Relaxed structures: Pm-3m Ba3SnO(110) on P-31m Ta2N(10-10)

2 cells of Ba3SnO(110) on 3 of Ta2N(10-10), with [001] along [1-210]; the film is strained by −2.9% and −4.0% in the plane and +2.5% along its normal. The learned potential PET-MAD placed the film on the substrate, for up to three pairs of terminations. DFT then relaxed up to 6 Å on each side of the interface, with the rest of the substrate held and the rest of the film rigid, and the same atoms of each slab alone.

The interface (18 Ba, 27 N, 6 O, 6 Sn and 54 Ta atoms), relaxed in r2SCAN+rVV10:
111
Lattice="0 5.2791 0 -14.7696 0 0 0 0 38.4" pbc="T T F"
N -12.31 2.641 6.594
N -7.387 2.641 6.594
N -2.464 2.641 6.594
Ta -11.28 0.927 6.748
Ta -6.357 0.927 6.748
Ta -1.434 0.927 6.748
Ta -13.346 4.347 6.74
Ta -8.423 4.347 6.74
Ta -3.5 4.347 6.74
N -9.847 0.001 8.053
N -4.923 0.001 8.053
N 0 0.001 8.053
Ta -13.561 1.736 8.123
Ta -8.638 1.736 8.123
Ta -3.715 1.736 8.123
Ta -11.055 3.539 8.12
Ta -6.132 3.539 8.12
Ta -1.209 3.539 8.12
N -12.307 2.643 9.646
N -7.384 2.643 9.646
N -2.461 2.643 9.646
Ta -11.064 0.862 9.653
Ta -6.141 0.862 9.653
Ta -1.218 0.862 9.653
Ta -13.561 4.417 9.652
Ta -8.638 4.417 9.652
Ta -3.715 4.417 9.652
Ta -13.549 1.767 11.18
Ta -8.626 1.767 11.18
Ta -3.703 1.767 11.18
Ta -11.067 3.51 11.178
Ta -6.143 3.51 11.178
Ta -1.22 3.51 11.178
N -12.308 5.278 11.176
N -7.385 5.278 11.176
N -2.461 5.278 11.176
Ta -11.059 0.88 12.701
Ta -6.136 0.88 12.701
Ta -1.213 0.88 12.701
N -9.846 2.64 12.701
N -4.923 2.64 12.701
N 0 2.64 12.701
Ta -13.557 4.399 12.701
Ta -8.634 4.399 12.701
Ta -3.71 4.399 12.701
N -12.301 0.006 14.222
Ta -13.549 1.769 14.223
Ta -8.638 1.757 14.242
Ta -3.712 1.761 14.22
Ta -11.061 3.52 14.217
Ta -6.142 3.513 14.232
Ta -1.222 3.514 14.219
N -7.389 5.275 14.237
N -2.469 5.278 14.22
Ta -1.206 0.867 15.733
N -2.465 2.631 15.736
N -12.303 2.652 15.744
Ta -13.562 4.418 15.729
Ta -11.055 0.874 15.761
Ta -6.143 0.858 15.778
N -7.391 2.632 15.756
Ta -8.642 4.407 15.774
Ta -3.713 4.407 15.761
N -14.767 0.003 17.302
Ta -3.717 1.747 17.274
Ta -13.579 1.791 17.283
Ta -8.666 1.771 17.342
Ta -11.075 3.525 17.286
Ta -6.128 3.509 17.298
Ta -1.169 3.496 17.274
N -4.91 5.257 17.343
N -9.897 0.011 17.359
Ta -1.417 0.867 18.628
Ta -8.421 4.391 18.614
Ta -6.271 0.904 18.731
N -2.41 2.627 18.688
N -12.325 2.679 18.742
Ta -3.531 4.321 18.71
Ta -13.365 4.483 18.686
Ta -11.236 0.945 18.757
N -7.376 2.643 18.828
Sn -4.103 0.992 20.716
Ba -14.033 2.279 20.883
Ba -6.197 3.548 21.221
Sn -11.934 4.991 21.348
Ba -8.681 0.671 21.746
Ba -1.262 5.054 22.181
O -8.303 3.091 22.719
O -0.993 2.502 22.846
Ba -10.41 3.085 24.02
Ba -3.074 2.463 24.207
Ba -14.141 2.704 24.662
Ba -6.905 2.747 24.728
Ba -12.107 0.097 26.441
Sn -8.413 0.095 26.444
Ba -4.722 0.097 26.441
Sn -1.028 0.095 26.444
O -12.108 2.738 26.441
O -4.723 2.738 26.441
Ba -14.121 2.734 28.275
Ba -6.736 2.734 28.275
Ba -10.301 2.736 28.54
Ba -2.916 2.736 28.54
Sn -12.195 0.094 30.16
Sn -4.811 0.094 30.16
O -8.113 2.736 30.492
O -0.729 2.736 30.492
Ba -8.653 0.097 30.765
Ba -1.268 0.097 30.765
Ba -13.413 2.736 31.919
Ba -6.028 2.736 31.919

The strained slab of Pm-3m Ba3SnO(110) alone (18 Ba, 6 O and 6 Sn atoms), relaxed in r2SCAN+rVV10:
30
Lattice="0 5.2791 0 -14.7696 0 0 0 0 24" pbc="T T F"
Ba -13.596 2.717 6.497
Ba -6.214 2.715 6.495
Ba -8.869 0.077 7.745
Ba -1.485 0.076 7.74
O -8.277 2.714 7.939
O -0.893 2.718 7.939
Sn -12.4 0.077 8.327
Sn -5.015 0.075 8.325
Ba -10.48 2.716 10.01
Ba -3.094 2.716 10.008
Ba -14.287 2.716 10.128
Ba -6.9 2.715 10.128
Ba -12.291 0.077 12.013
Sn -8.598 0.074 12.016
Ba -4.907 0.077 12.013
Sn -1.213 0.074 12.016
O -12.293 2.717 12.013
O -4.908 2.717 12.013
Ba -14.306 2.713 13.847
Ba -6.921 2.713 13.847
Ba -10.486 2.715 14.113
Ba -3.101 2.715 14.113
Sn -12.38 0.074 15.732
Sn -4.995 0.074 15.732
O -8.298 2.716 16.064
O -0.913 2.716 16.064
Ba -8.838 0.077 16.338
Ba -1.453 0.077 16.338
Ba -13.598 2.715 17.491
Ba -6.213 2.715 17.491
